Relaxed structures: Rb2PdH6

In Rb2PdH6, every Rb atom was replaced by K or Cs. Each began in the structure of Rb2PdH6, and the atoms and the lattice relaxed within its symmetry.

Rb2PdH6 (Fm-3m), relaxed in SOGGA (VASP):
{"group": "Fm-3m", "cell": {"a": 8.422}, "sites": [["H", "24e", 0, 0, 0.1935], ["Pd", "4a", 0, 0, 0], ["Rb", "8c", 0.25, 0.25, 0.25]]}

Rb2PdH6 (Fm-3m), relaxed in LDA (VASP):
{"group": "Fm-3m", "cell": {"a": 8.266}, "sites": [["H", "24e", 0, 0, 0.1968], ["Pd", "4a", 0, 0, 0], ["Rb", "8c", 0.25, 0.25, 0.25]]}

Rb2PdH6 (Fm-3m), relaxed in WC (SIESTA):
{"group": "Fm-3m", "cell": {"a": 8.473}, "sites": [["H", "24e", 0, 0, 0.1932], ["Pd", "4a", 0, 0, 0], ["Rb", "8c", 0.25, 0.25, 0.25]]}

K2PdH6 (Fm-3m), relaxed in HSE06 (our DFT code):
{"group": "Fm-3m", "cell": {"a": 8.193}, "sites": [["H", "24e", 0, 0, 0.1981], ["K", "8c", 0.25, 0.25, 0.25], ["Pd", "4a", 0, 0, 0]]}

K2PdH6 (Fm-3m), relaxed in PBEsol (our DFT code):
{"group": "Fm-3m", "cell": {"a": 8.082}, "sites": [["H", "24e", 0, 0, 0.2018], ["K", "8c", 0.25, 0.25, 0.25], ["Pd", "4a", 0, 0, 0]]}

K2PdH6 (Fm-3m), relaxed in SOGGA (VASP):
{"group": "Fm-3m", "cell": {"a": 8.058}, "sites": [["H", "24e", 0, 0, 0.2022], ["K", "8c", 0.25, 0.25, 0.25], ["Pd", "4a", 0, 0, 0]]}

K2PdH6 (Fm-3m), relaxed in LDA (VASP):
{"group": "Fm-3m", "cell": {"a": 7.895}, "sites": [["H", "24e", 0, 0, 0.206], ["K", "8c", 0.25, 0.25, 0.25], ["Pd", "4a", 0, 0, 0]]}

K2PdH6 (Fm-3m), relaxed in WC (SIESTA):
{"group": "Fm-3m", "cell": {"a": 8.098}, "sites": [["H", "24e", 0, 0, 0.202], ["K", "8c", 0.25, 0.25, 0.25], ["Pd", "4a", 0, 0, 0]]}

Cs2PdH6 (Fm-3m), relaxed in HSE06 (our DFT code):
{"group": "Fm-3m", "cell": {"a": 9.042}, "sites": [["Cs", "8c", 0.25, 0.25, 0.25], ["H", "24e", 0, 0, 0.1798], ["Pd", "4a", 0, 0, 0]]}

Cs2PdH6 (Fm-3m), relaxed in PBEsol (our DFT code):
{"group": "Fm-3m", "cell": {"a": 8.875}, "sites": [["Cs", "8c", 0.25, 0.25, 0.25], ["H", "24e", 0, 0, 0.1839], ["Pd", "4a", 0, 0, 0]]}

Cs2PdH6 (Fm-3m), relaxed in SOGGA (VASP):
{"group": "Fm-3m", "cell": {"a": 8.837}, "sites": [["Cs", "8c", 0.25, 0.25, 0.25], ["H", "24e", 0, 0, 0.1845], ["Pd", "4a", 0, 0, 0]]}

Cs2PdH6 (Fm-3m), relaxed in LDA (VASP):
{"group": "Fm-3m", "cell": {"a": 8.693}, "sites": [["Cs", "8c", 0.25, 0.25, 0.25], ["H", "24e", 0, 0, 0.1872], ["Pd", "4a", 0, 0, 0]]}

Cs2PdH6 (Fm-3m), relaxed in WC (SIESTA):
{"group": "Fm-3m", "cell": {"a": 8.881}, "sites": [["Cs", "8c", 0.25, 0.25, 0.25], ["H", "24e", 0, 0, 0.1844], ["Pd", "4a", 0, 0, 0]]}

Cs2PdH6 (Fm-3m), held on the lattice of Rb2PdH6, relaxed in HSE06 (our DFT code):
{"group": "Fm-3m", "cell": {"a": 8.58}, "sites": [["Cs", "8c", 0.25, 0.25, 0.25], ["H", "24e", 0, 0, 0.1887], ["Pd", "4a", 0, 0, 0]]}

Cs2PdH6 (Fm-3m), held on the lattice of Rb2PdH6, relaxed in PBEsol (our DFT code):
{"group": "Fm-3m", "cell": {"a": 8.451}, "sites": [["Cs", "8c", 0.25, 0.25, 0.25], ["H", "24e", 0, 0, 0.1925], ["Pd", "4a", 0, 0, 0]]}

Cs2PdH6 (Fm-3m), held on the lattice of Rb2PdH6, relaxed in r2SCAN (our DFT code):
{"group": "Fm-3m", "cell": {"a": 8.526}, "sites": [["Cs", "8c", 0.25, 0.25, 0.25], ["H", "24e", 0, 0, 0.1904], ["Pd", "4a", 0, 0, 0]]}

Cs2PdH6 (Fm-3m), held on the lattice of Rb2PdH6, relaxed in SOGGA (VASP):
{"group": "Fm-3m", "cell": {"a": 8.423}, "sites": [["Cs", "8c", 0.25, 0.25, 0.25], ["H", "24e", 0, 0, 0.1929], ["Pd", "4a", 0, 0, 0]]}

Cs2PdH6 (Fm-3m), held on the lattice of Rb2PdH6, relaxed in LDA (VASP):
{"group": "Fm-3m", "cell": {"a": 8.266}, "sites": [["Cs", "8c", 0.25, 0.25, 0.25], ["H", "24e", 0, 0, 0.1962], ["Pd", "4a", 0, 0, 0]]}

Cs2PdH6 (Fm-3m), held on the lattice of Rb2PdH6, relaxed in WC (SIESTA):
{"group": "Fm-3m", "cell": {"a": 8.473}, "sites": [["Cs", "8c", 0.25, 0.25, 0.25], ["H", "24e", 0, 0, 0.1926], ["Pd", "4a", 0, 0, 0]]}
